Relaxed surfaces of Al3Ti (Pm-3m)

Miller indices refer to the conventional cell with roughly a = 4.0 Å. A slab's termination, or an adsorbate's site, needn't be the most stable one. Unless it was free, the lattice is the bulk crystal's, which may come from another functional.

A (111) slab (12 Al and 4 Ti atoms), relaxed in RPBE:
16
Lattice="5.6702 0 0 2.8351 4.9106 0 0 0 21.6446" pbc="T T F"
Al 1.424 0.822 7.163
Al 4.246 0.822 7.163
Al 2.835 3.266 7.163
Ti 5.67 3.274 7.487
Al 5.67 1.615 9.628
Al 4.234 4.103 9.628
Al 7.106 4.103 9.628
Ti 2.835 1.637 9.751
Ti 0 0 11.894
Al 2.835 0.021 12.016
Al 1.436 2.445 12.016
Al 4.234 2.445 12.016
Ti 5.67 3.274 14.158
Al 1.411 0.814 14.482
Al 4.26 0.814 14.482
Al 2.835 3.282 14.482

A (111) slab with O added as an adsorbate (36 Al, 1 O and 12 Ti atoms), relaxed in RPBE with the first 24 atoms held:
49
Lattice="8.5054 4.9106 0 0 9.8211 0 0 0 21.6446" pbc="T T F"
Al 1.424 0.822 5.913
Al 2.835 3.266 5.913
Al 1.411 5.733 5.913
Al 4.26 5.733 5.913
Al 7.081 5.733 5.913
Al 0 8.176 5.913
Al 5.67 8.176 5.913
Al 4.246 10.644 5.913
Al 7.095 10.644 5.913
Ti 0 3.274 6.237
Ti 5.67 3.274 6.237
Ti 2.835 8.184 6.237
Al 0 1.615 8.378
Al 1.436 4.103 8.378
Al 4.234 4.103 8.378
Al 7.106 4.103 8.378
Al 2.835 6.526 8.378
Al 1.399 9.013 8.378
Al 4.271 9.013 8.378
Al 7.069 9.013 8.378
Al 5.67 11.437 8.378
Ti 2.835 1.637 8.501
Ti 0 6.547 8.501
Ti 5.67 6.547 8.501
Ti 2.845 4.919 10.649
Ti 0 9.802 10.644
Ti 5.661 9.83 10.649
Al 5.673 4.933 10.742
Al 2.832 9.843 10.742
Al 1.434 2.447 10.804
Al 4.234 2.457 10.765
Al 0 4.925 10.768
Al 1.399 7.349 10.76
Al 4.271 7.368 10.765
Al 7.071 7.357 10.804
Al 7.106 12.259 10.76
Ti 5.689 3.301 12.893
Ti 2.816 8.211 12.893
Ti 0 3.256 13.014
Al 2.891 3.333 13.176
Al 1.428 5.738 13.235
Al 7.032 5.695 13.248
Al 4.253 5.761 13.238
Al 0 8.157 13.172
Al 5.614 8.244 13.176
Al 1.473 10.605 13.248
Al 7.077 10.649 13.235
Al 4.253 10.671 13.238
O 0 1.571 14.08

A (111) slab with O added as an adsorbate (36 Al, 1 O and 12 Ti atoms), relaxed in RPBE with the first 24 atoms held:
49
Lattice="8.5054 4.9106 0 0 9.8211 0 0 0 21.6446" pbc="T T F"
Al 1.424 0.822 5.913
Al 2.835 3.266 5.913
Al 1.411 5.733 5.913
Al 4.26 5.733 5.913
Al 7.081 5.733 5.913
Al 0 8.176 5.913
Al 5.67 8.176 5.913
Al 4.246 10.644 5.913
Al 7.095 10.644 5.913
Ti 0 3.274 6.237
Ti 5.67 3.274 6.237
Ti 2.835 8.184 6.237
Al 0 1.615 8.378
Al 1.436 4.103 8.378
Al 4.234 4.103 8.378
Al 7.106 4.103 8.378
Al 2.835 6.526 8.378
Al 1.399 9.013 8.378
Al 4.271 9.013 8.378
Al 7.069 9.013 8.378
Al 5.67 11.437 8.378
Ti 2.835 1.637 8.501
Ti 0 6.547 8.501
Ti 5.67 6.547 8.501
Ti 0 0.018 10.661
Al 0 4.914 10.708
Ti 2.802 4.91 10.683
Ti 5.703 9.82 10.683
Al 1.439 2.443 10.759
Al 5.665 4.941 10.763
Al 1.387 7.365 10.768
Al 4.261 7.36 10.771
Al 7.066 7.354 10.759
Al 2.84 9.851 10.763
Al 4.245 12.271 10.771
Al 7.118 12.276 10.768
Ti 5.695 3.303 12.911
Ti 2.81 8.213 12.911
Ti 0 3.343 12.951
Al 1.407 0.863 13.234
Al 2.894 3.271 13.167
Al 7.099 5.773 13.234
Al 5.611 8.182 13.167
Al 0 8.297 13.213
Al 4.259 5.733 13.26
Al 1.513 5.834 13.26
Al 4.246 10.644 13.26
Al 6.992 10.745 13.26
O 0 5.062 14.005
